Relaxed structures from a DFT study of Si substituting for Mo at the (112)[1-10] symmetric tilt grain boundary in C11b MoSi2

They can include metastable forms and reference structures, such as a clean host or a free molecule. Learned potentials proposed many of the starting structures, and made any amorphous part.

A bicrystal and its third vector (Mo55Si113), relaxed in r2SCAN:
168
Lattice="9.056 0 0 4.528 9.0347 0 0 0 28.2801" pbc="T T T"
Mo 1.132 0.518 0
Mo 5.66 0.518 0
Mo 5.661 5.036 0
Mo 10.189 5.036 0
Si 3.396 4.017 1.13
Si 7.924 4.017 1.13
Si 7.924 8.534 1.13
Si 12.452 8.534 1.13
Si 5.66 2.736 1.343
Si 10.188 2.736 1.343
Si 5.66 7.253 1.343
Si 10.188 7.253 1.343
Mo 3.396 1.694 2.199
Mo 7.924 1.694 2.199
Mo 3.396 6.212 2.198
Mo 7.924 6.212 2.199
Si 1.132 0.559 2.747
Si 5.66 0.559 2.747
Si 5.66 5.077 2.746
Si 10.189 5.077 2.746
Si 3.396 3.956 3.556
Si 7.924 3.957 3.556
Si 7.925 8.474 3.556
Si 12.452 8.474 3.555
Mo 5.66 2.821 4.088
Mo 10.189 2.82 4.087
Mo 5.661 7.338 4.088
Mo 10.188 7.338 4.088
Si 3.397 1.7 4.743
Si 7.924 1.7 4.743
Si 3.396 6.218 4.743
Si 7.925 6.218 4.744
Si 1.132 0.551 5.414
Si 5.66 0.552 5.415
Si 5.661 5.069 5.412
Si 10.188 5.069 5.411
Mo 3.397 3.951 6.087
Mo 7.924 3.952 6.085
Mo 7.925 8.47 6.087
Mo 12.452 8.471 6.084
Si 5.66 2.83 6.703
Si 10.188 2.83 6.699
Si 5.661 7.348 6.702
Si 10.188 7.349 6.703
Si 3.397 1.683 7.399
Si 7.924 1.684 7.401
Si 3.396 6.203 7.39
Si 7.925 6.202 7.398
Mo 1.134 0.559 8.008
Mo 5.658 0.562 8.013
Mo 5.662 5.079 8.004
Mo 10.187 5.08 8.006
Si 3.399 3.968 8.705
Si 7.924 3.966 8.696
Si 7.923 8.486 8.697
Si 12.452 8.481 8.692
Si 5.661 2.81 9.343
Si 10.191 2.805 9.323
Si 5.662 7.329 9.355
Si 10.185 7.331 9.359
Mo 3.384 1.69 10.016
Mo 7.934 1.686 10.007
Mo 3.393 6.212 9.976
Mo 7.927 6.213 10.009
Si 10.187 5.068 10.546
Si 1.131 0.547 10.561
Si 5.654 0.547 10.558
Si 5.676 5.073 10.557
Si 3.426 3.996 11.38
Si 7.905 3.97 11.37
Si 12.443 8.45 11.373
Si 7.913 8.465 11.377
Mo 5.694 2.789 11.844
Mo 10.145 2.804 11.903
Mo 5.651 7.324 11.897
Mo 10.175 7.325 11.906
Si 3.397 6.269 12.718
Si 7.893 1.75 12.765
Si 3.515 1.799 12.767
Si 7.854 6.267 12.792
Si 1.107 0.47 12.999
Si 5.681 0.49 13
Si 5.561 4.966 13.031
Si 10.105 5.054 13.006
Si 1.971 3.119 14.14
Mo 7.914 3.944 14.14
Mo 7.905 8.502 14.14
Mo 12.446 8.489 14.14
Si 5.562 4.966 15.249
Si 1.107 0.47 15.281
Si 5.681 0.49 15.28
Si 10.106 5.054 15.274
Si 7.893 1.749 15.515
Si 3.515 1.799 15.512
Si 7.854 6.266 15.488
Si 3.398 6.268 15.562
Mo 5.694 2.789 16.436
Mo 10.144 2.804 16.377
Mo 5.651 7.324 16.382
Mo 10.175 7.325 16.374
Si 3.425 3.996 16.9
Si 7.905 3.97 16.91
Si 12.443 8.45 16.907
Si 7.913 8.465 16.903
Si 1.131 0.547 17.719
Si 5.653 0.547 17.722
Si 5.675 5.073 17.723
Si 10.187 5.068 17.734
Mo 3.384 1.69 18.264
Mo 7.934 1.686 18.273
Mo 3.393 6.212 18.304
Mo 7.927 6.213 18.271
Si 5.661 2.81 18.937
Si 5.662 7.329 18.925
Si 10.185 7.331 18.921
Si 10.191 2.805 18.957
Si 3.399 3.968 19.575
Si 7.924 3.966 19.584
Si 7.923 8.486 19.583
Si 12.451 8.481 19.588
Mo 1.133 0.559 20.272
Mo 5.658 0.562 20.267
Mo 5.662 5.079 20.276
Mo 10.187 5.08 20.274
Si 3.396 1.683 20.881
Si 7.923 1.684 20.879
Si 3.396 6.203 20.89
Si 7.924 6.202 20.881
Si 5.66 2.83 21.577
Si 10.188 2.83 21.581
Si 5.661 7.348 21.578
Si 10.188 7.349 21.577
Mo 3.396 3.951 22.193
Mo 7.924 3.952 22.195
Mo 7.925 8.47 22.193
Mo 12.451 8.471 22.196
Si 1.132 0.551 22.866
Si 5.66 0.552 22.865
Si 5.661 5.068 22.868
Si 10.188 5.069 22.869
Si 3.397 1.7 23.537
Si 7.924 1.7 23.537
Si 3.396 6.218 23.537
Si 7.925 6.218 23.536
Mo 5.66 2.821 24.192
Mo 10.189 2.82 24.193
Mo 5.66 7.338 24.192
Mo 10.188 7.338 24.192
Si 3.396 3.957 24.723
Si 7.924 3.957 24.724
Si 7.924 8.474 24.723
Si 12.452 8.474 24.725
Si 1.132 0.559 25.533
Si 5.66 0.559 25.532
Si 5.66 5.077 25.533
Si 10.188 5.077 25.533
Mo 3.396 1.694 26.081
Mo 7.924 1.694 26.08
Mo 3.396 6.212 26.081
Mo 7.924 6.212 26.081
Si 5.66 2.736 26.937
Si 10.188 2.736 26.937
Si 5.66 7.253 26.937
Si 10.188 7.253 26.937
Si 3.396 4.017 27.15
Si 7.924 4.017 27.15
Si 7.924 8.534 27.149
Si 12.452 8.534 27.15

A bicrystal and its third vector (Mo27Si57), relaxed in r2SCAN:
84
Lattice="4.528 4.5174 0.0029 -4.528 4.5174 -0.0035 0.0199 -0.0019 28.3831" pbc="T T T"
Mo -3.391 5.044 -0.002
Mo 1.138 5.044 0.002
Si -1.126 4.026 1.129
Si 3.402 4.026 1.132
Si 1.138 2.745 1.345
Si 1.138 7.262 1.345
Mo -1.126 1.704 2.198
Mo -1.126 6.221 2.197
Si -3.39 5.086 2.745
Si 1.138 5.086 2.748
Si -1.126 3.966 3.555
Si 3.402 3.966 3.558
Mo 1.138 2.83 4.089
Mo 1.138 7.348 4.09
Si -1.126 1.71 4.741
Si -1.126 6.228 4.741
Si -3.389 5.079 5.412
Si 1.138 5.079 5.415
Mo -1.125 3.963 6.084
Mo 3.401 3.963 6.091
Si 1.138 2.841 6.698
Si 1.138 7.359 6.702
Si -1.127 1.698 7.393
Si -1.125 6.209 7.395
Mo -3.389 5.088 8.005
Mo 1.136 5.092 8.012
Si -1.126 3.98 8.699
Si 3.406 3.983 8.704
Si 1.139 2.812 9.318
Si 1.141 7.339 9.345
Mo -1.118 1.707 9.985
Mo -1.139 6.218 10.023
Si -3.371 5.078 10.583
Si 1.126 5.068 10.566
Si 3.405 3.971 11.344
Si -1.161 3.977 11.422
Mo 1.102 2.809 11.908
Mo 1.149 7.309 11.851
Si -1.179 1.796 12.74
Si -1.052 6.252 12.761
Si -3.754 4.927 13.054
Si 1.138 5.051 13.059
Si 1.891 2.982 14.18
Mo -1.08 3.933 14.23
Si -3.379 4.941 15.289
Si 1.224 5.052 15.342
Si -1.015 6.255 15.626
Si -1.094 1.738 15.661
Mo 1.143 2.797 16.466
Mo 1.193 7.311 16.536
Si -1.106 3.96 16.985
Si 3.467 3.983 16.996
Si -3.348 5.068 17.8
Si 1.171 5.063 17.824
Mo -1.079 1.7 18.398
Mo -1.099 6.209 18.364
Si 1.172 7.332 19.039
Si 1.181 2.805 19.063
Si -1.089 3.974 19.682
Si 3.44 3.975 19.671
Mo -3.352 5.08 20.375
Mo 1.175 5.084 20.375
Si -1.089 1.691 20.988
Si -1.087 6.205 20.981
Si 1.176 2.834 21.685
Si 1.175 7.353 21.682
Mo -1.088 3.957 22.298
Mo 3.439 3.957 22.296
Si -3.352 5.073 22.966
Si 1.176 5.073 22.971
Si -1.088 1.705 23.638
Si -1.088 6.222 23.637
Mo 1.176 2.824 24.298
Mo 1.176 7.342 24.298
Si -1.088 3.961 24.825
Si 3.44 3.961 24.826
Si -3.352 5.081 25.633
Si 1.176 5.081 25.637
Mo -1.088 1.699 26.183
Mo -1.088 6.216 26.182
Si 1.176 2.74 27.04
Si 1.176 7.258 27.04
Si -1.088 4.02 27.251
Si 3.44 4.02 27.253

A bicrystal and its third vector (Mo13Si29), relaxed in r2SCAN:
42
Lattice="4.528 0 0 0 4.5174 0 -0.0001 -0.0001 28.6603" pbc="T T T"
Mo 1.154 0.538 0
Si 3.417 4.037 1.131
Si 1.153 2.756 1.344
Mo 3.416 1.714 2.199
Si 1.152 0.582 2.747
Si 3.416 3.978 3.557
Mo 1.152 2.843 4.09
Si 3.416 1.724 4.741
Si 1.152 0.576 5.417
Mo 3.416 3.978 6.089
Si 1.153 2.859 6.699
Si 3.416 1.71 7.388
Mo 1.151 0.591 8.018
Si 3.421 4.001 8.705
Si 1.161 2.83 9.321
Mo 3.415 1.724 9.992
Si 1.162 0.573 10.601
Si 3.404 4.006 11.392
Mo 1.155 2.811 11.926
Si 3.431 1.834 12.653
Si 0.712 0.431 13.155
Si 1.843 2.511 14.331
Si 0.717 0.429 15.506
Si 3.436 1.832 16.006
Mo 1.16 2.808 16.736
Si 3.41 4.003 17.268
Si 1.169 0.57 18.06
Mo 3.421 1.72 18.669
Si 1.166 2.826 19.34
Si 3.427 3.997 19.956
Mo 1.157 0.587 20.644
Si 3.422 1.707 21.273
Si 1.158 2.856 21.962
Mo 3.422 3.975 22.573
Si 1.157 0.573 23.244
Si 3.421 1.721 23.921
Mo 1.156 2.84 24.572
Si 3.42 3.975 25.104
Si 1.156 0.58 25.914
Mo 3.419 1.713 26.462
Si 1.155 2.756 27.317
Si 3.419 4.035 27.531
